Relaxed structures from a DFT study of CO2 adsorbed on Ni(111)

They can include metastable forms and reference structures, such as a clean host or a free molecule. Learned potentials proposed many of the starting structures, and made any amorphous part.

A slab (CNi64O2, net moment 39.1 μB), relaxed in rev-vdW-DF2 with the first 32 atoms held:
67
Lattice="9.8909 0 0 -4.9455 8.5658 0 0 0 22.5" pbc="T T F"
Ni 0 0 6
Ni 2.473 0 6
Ni 4.946 0 6
Ni 7.418 0 6
Ni -1.236 2.141 6
Ni 1.236 2.141 6
Ni 3.709 2.141 6
Ni 6.182 2.141 6
Ni -2.473 4.283 6
Ni 0 4.283 6
Ni 2.473 4.283 6
Ni 4.946 4.283 6
Ni -3.709 6.424 6
Ni -1.236 6.424 6
Ni 1.236 6.424 6
Ni 3.709 6.424 6
Ni 0 1.428 8.019
Ni 2.473 1.428 8.019
Ni 4.946 1.428 8.019
Ni 7.418 1.428 8.019
Ni -1.236 3.569 8.019
Ni 1.236 3.569 8.019
Ni 3.709 3.569 8.019
Ni 6.182 3.569 8.019
Ni -2.473 5.71 8.019
Ni 0 5.71 8.019
Ni 2.473 5.71 8.019
Ni 4.946 5.71 8.019
Ni -3.709 7.852 8.019
Ni -1.236 7.852 8.019
Ni 1.236 7.852 8.019
Ni 3.709 7.852 8.019
Ni 1.24 0.708 10.032
Ni 3.711 0.704 10.03
Ni 8.66 0.703 10.03
Ni 4.956 2.843 10.033
Ni 7.416 2.843 10.032
Ni 0.001 2.854 10.025
Ni 2.48 2.854 10.026
Ni -1.229 4.999 10.011
Ni 1.24 5 10.024
Ni 3.708 5 10.01
Ni 6.185 4.996 10.015
Ni 0.003 7.144 10.026
Ni 2.477 7.144 10.026
Ni 6.186 0.739 10.083
Ni -2.486 7.121 10.067
Ni 4.967 7.123 10.068
Ni -1.207 2.124 12.014
Ni 1.24 2.139 12.027
Ni 3.687 2.124 12.014
Ni -2.446 4.278 11.984
Ni 0.011 4.278 12.015
Ni 2.468 4.279 12.014
Ni 4.926 4.279 11.984
Ni -1.206 6.425 12.016
Ni 1.239 6.422 12.024
Ni 3.686 6.425 12.016
Ni -4.939 8.564 12.034
Ni -2.473 8.562 12.033
Ni -0.002 8.559 12.035
Ni 2.482 8.557 12.035
Ni 6.186 2.129 12.201
Ni 6.184 6.418 12.205
C 6.188 4.266 13.524
O 6.181 3.104 14.04
O 6.191 5.431 14.035

A slab (CNi64O2, net moment 39.7 μB), relaxed in rev-vdW-DF2 with the first 32 atoms held:
67
Lattice="9.8909 0 0 -4.9455 8.5658 0 0 0 22.5" pbc="T T F"
Ni 0 0 6
Ni 2.473 0 6
Ni 4.946 0 6
Ni 7.418 0 6
Ni -1.236 2.141 6
Ni 1.236 2.141 6
Ni 3.709 2.141 6
Ni 6.182 2.141 6
Ni -2.473 4.283 6
Ni 0 4.283 6
Ni 2.473 4.283 6
Ni 4.946 4.283 6
Ni -3.709 6.424 6
Ni -1.236 6.424 6
Ni 1.236 6.424 6
Ni 3.709 6.424 6
Ni 0 1.428 8.019
Ni 2.473 1.428 8.019
Ni 4.946 1.428 8.019
Ni 7.418 1.428 8.019
Ni -1.236 3.569 8.019
Ni 1.236 3.569 8.019
Ni 3.709 3.569 8.019
Ni 6.182 3.569 8.019
Ni -2.473 5.71 8.019
Ni 0 5.71 8.019
Ni 2.473 5.71 8.019
Ni 4.946 5.71 8.019
Ni -3.709 7.852 8.019
Ni -1.236 7.852 8.019
Ni 1.236 7.852 8.019
Ni 3.709 7.852 8.019
Ni 1.24 0.712 10.033
Ni 3.713 0.711 10.032
Ni 6.185 0.711 10.032
Ni 8.658 0.712 10.033
Ni 0.004 2.853 10.033
Ni 2.476 2.853 10.032
Ni 4.949 2.853 10.033
Ni 7.422 2.853 10.032
Ni -1.233 4.995 10.032
Ni 1.24 4.995 10.033
Ni 3.712 4.995 10.032
Ni 6.185 4.995 10.032
Ni -2.469 7.136 10.033
Ni 0.003 7.136 10.033
Ni 2.476 7.136 10.033
Ni 4.949 7.136 10.033
Ni -1.233 2.14 12.03
Ni 1.239 2.14 12.031
Ni 3.711 2.139 12.027
Ni 6.185 2.139 12.029
Ni -2.47 4.281 12.027
Ni 0.002 4.281 12.031
Ni 2.475 4.28 12.03
Ni 4.948 4.282 12.029
Ni -3.706 6.422 12.03
Ni -1.234 6.422 12.031
Ni 1.239 6.422 12.03
Ni 3.712 6.423 12.03
Ni -4.942 8.564 12.031
Ni -2.47 8.564 12.03
Ni 0.002 8.564 12.03
Ni 2.476 8.563 12.03
O 6.127 2.186 15.332
C 5.527 3.19 15.332
O 4.928 4.196 15.334

A slab (CNi64O2, net moment 39.1 μB), relaxed in rev-vdW-DF2 with the first 32 atoms held:
67
Lattice="9.8909 0 0 -4.9455 8.5658 0 0 0 22.5" pbc="T T F"
Ni 0 0 6
Ni 2.473 0 6
Ni 4.946 0 6
Ni 7.418 0 6
Ni -1.236 2.141 6
Ni 1.236 2.141 6
Ni 3.709 2.141 6
Ni 6.182 2.141 6
Ni -2.473 4.283 6
Ni 0 4.283 6
Ni 2.473 4.283 6
Ni 4.946 4.283 6
Ni -3.709 6.424 6
Ni -1.236 6.424 6
Ni 1.236 6.424 6
Ni 3.709 6.424 6
Ni 0 1.428 8.019
Ni 2.473 1.428 8.019
Ni 4.946 1.428 8.019
Ni 7.418 1.428 8.019
Ni -1.236 3.569 8.019
Ni 1.236 3.569 8.019
Ni 3.709 3.569 8.019
Ni 6.182 3.569 8.019
Ni -2.473 5.71 8.019
Ni 0 5.71 8.019
Ni 2.473 5.71 8.019
Ni 4.946 5.71 8.019
Ni -3.709 7.852 8.019
Ni -1.236 7.852 8.019
Ni 1.236 7.852 8.019
Ni 3.709 7.852 8.019
Ni 1.247 0.708 10.026
Ni 3.707 0.717 10.03
Ni 6.185 0.709 10.026
Ni 8.663 0.709 10.024
Ni 0.006 2.848 10.01
Ni 4.947 2.854 10.032
Ni 7.424 2.855 10.026
Ni -1.237 5.005 10.033
Ni 1.241 4.994 10.016
Ni 6.178 4.997 10.03
Ni -0.008 7.135 10.033
Ni 2.482 7.137 10.01
Ni 4.956 7.132 10.026
Ni 2.474 2.875 10.067
Ni 3.692 4.985 10.067
Ni -2.446 7.122 10.084
Ni 2.472 0.007 12.035
Ni 4.946 0.027 12.013
Ni 7.423 0.006 12.014
Ni 1.229 2.116 12.014
Ni 3.714 2.142 12.033
Ni 6.185 2.139 12.029
Ni 8.651 2.134 12.014
Ni -0.011 4.26 11.986
Ni 4.947 4.278 12.034
Ni 7.395 4.269 12.013
Ni 1.25 6.445 11.987
Ni 3.727 6.442 12.015
Ni 6.175 6.421 12.035
Ni -4.944 8.565 12.026
Ni 2.474 4.282 12.21
Ni -1.245 6.429 12.201
C 0.607 5.362 13.522
O 1.613 4.776 14.036
O -0.401 5.943 14.036

A slab (CNi64O2, net moment 39.7 μB), relaxed in rev-vdW-DF2 with the first 32 atoms held:
67
Lattice="9.8909 0 0 -4.9455 8.5658 0 0 0 22.5" pbc="T T F"
Ni 0 0 6
Ni 2.473 0 6
Ni 4.946 0 6
Ni 7.418 0 6
Ni -1.236 2.141 6
Ni 1.236 2.141 6
Ni 3.709 2.141 6
Ni 6.182 2.141 6
Ni -2.473 4.283 6
Ni 0 4.283 6
Ni 2.473 4.283 6
Ni 4.946 4.283 6
Ni -3.709 6.424 6
Ni -1.236 6.424 6
Ni 1.236 6.424 6
Ni 3.709 6.424 6
Ni 0 1.428 8.019
Ni 2.473 1.428 8.019
Ni 4.946 1.428 8.019
Ni 7.418 1.428 8.019
Ni -1.236 3.569 8.019
Ni 1.236 3.569 8.019
Ni 3.709 3.569 8.019
Ni 6.182 3.569 8.019
Ni -2.473 5.71 8.019
Ni 0 5.71 8.019
Ni 2.473 5.71 8.019
Ni 4.946 5.71 8.019
Ni -3.709 7.852 8.019
Ni -1.236 7.852 8.019
Ni 1.236 7.852 8.019
Ni 3.709 7.852 8.019
Ni 1.24 0.712 10.033
Ni 3.712 0.712 10.033
Ni 6.185 0.712 10.033
Ni 8.658 0.712 10.033
Ni 0.003 2.853 10.032
Ni 2.476 2.853 10.032
Ni 4.949 2.853 10.033
Ni 7.422 2.853 10.033
Ni -1.233 4.995 10.032
Ni 1.24 4.995 10.033
Ni 3.713 4.994 10.032
Ni 6.185 4.995 10.033
Ni -2.469 7.136 10.033
Ni 0.003 7.136 10.032
Ni 2.476 7.136 10.032
Ni 4.949 7.136 10.032
Ni -1.233 2.14 12.03
Ni 1.238 2.14 12.03
Ni 3.712 2.139 12.03
Ni 6.185 2.14 12.03
Ni -2.47 4.281 12.03
Ni 0.002 4.281 12.027
Ni 2.476 4.28 12.029
Ni 4.949 4.282 12.03
Ni -3.707 6.423 12.03
Ni -1.234 6.422 12.03
Ni 1.239 6.424 12.029
Ni 3.713 6.423 12.027
Ni -4.943 8.564 12.031
Ni -2.47 8.564 12.03
Ni 0.003 8.564 12.03
Ni 2.476 8.564 12.03
O 2.459 4.347 15.336
C 1.857 5.349 15.333
O 1.254 6.352 15.332

A slab (CNi64O2, net moment 39.4 μB), relaxed in rev-vdW-DF2 with the first 32 atoms held:
67
Lattice="9.8909 0 0 -4.9455 8.5658 0 0 0 22.5" pbc="T T F"
Ni 0 0 6
Ni 2.473 0 6
Ni 4.946 0 6
Ni 7.418 0 6
Ni -1.236 2.141 6
Ni 1.236 2.141 6
Ni 3.709 2.141 6
Ni 6.182 2.141 6
Ni -2.473 4.283 6
Ni 0 4.283 6
Ni 2.473 4.283 6
Ni 4.946 4.283 6
Ni -3.709 6.424 6
Ni -1.236 6.424 6
Ni 1.236 6.424 6
Ni 3.709 6.424 6
Ni 0 1.428 8.019
Ni 2.473 1.428 8.019
Ni 4.946 1.428 8.019
Ni 7.418 1.428 8.019
Ni -1.236 3.569 8.019
Ni 1.236 3.569 8.019
Ni 3.709 3.569 8.019
Ni 6.182 3.569 8.019
Ni -2.473 5.71 8.019
Ni 0 5.71 8.019
Ni 2.473 5.71 8.019
Ni 4.946 5.71 8.019
Ni -3.709 7.852 8.019
Ni -1.236 7.852 8.019
Ni 1.236 7.852 8.019
Ni 3.709 7.852 8.019
Ni 1.24 0.712 10.028
Ni 3.711 0.707 10.03
Ni 6.183 0.704 10.027
Ni 8.66 0.712 10.024
Ni 4.945 2.85 10.03
Ni 7.42 2.848 10.024
Ni 2.472 2.854 10.031
Ni -1.232 4.995 10.037
Ni 1.235 4.998 10.041
Ni 3.706 4.995 10.027
Ni 6.18 4.996 10.024
Ni 0.004 7.128 10.041
Ni 2.476 7.135 10.019
Ni 4.951 7.138 10.024
Ni 0.003 2.875 10.063
Ni -2.451 7.124 10.063
Ni 2.465 0 12.027
Ni 4.941 0.009 12.022
Ni 7.424 0 12.019
Ni 1.237 2.129 12.028
Ni 3.705 2.134 12.029
Ni 6.171 2.126 12.026
Ni 8.641 2.119 12.024
Ni 7.362 4.248 11.999
Ni 2.484 4.267 12.023
Ni 4.931 4.273 12.025
Ni 3.716 6.423 12.019
Ni 6.156 6.419 12.023
Ni 4.945 8.562 12.025
Ni -0.023 4.249 12.103
Ni -1.276 6.412 12.102
Ni 1.289 6.447 12.079
O -0.466 5.442 13.685
C 0.687 6.099 13.837
O 1.256 6.424 14.842
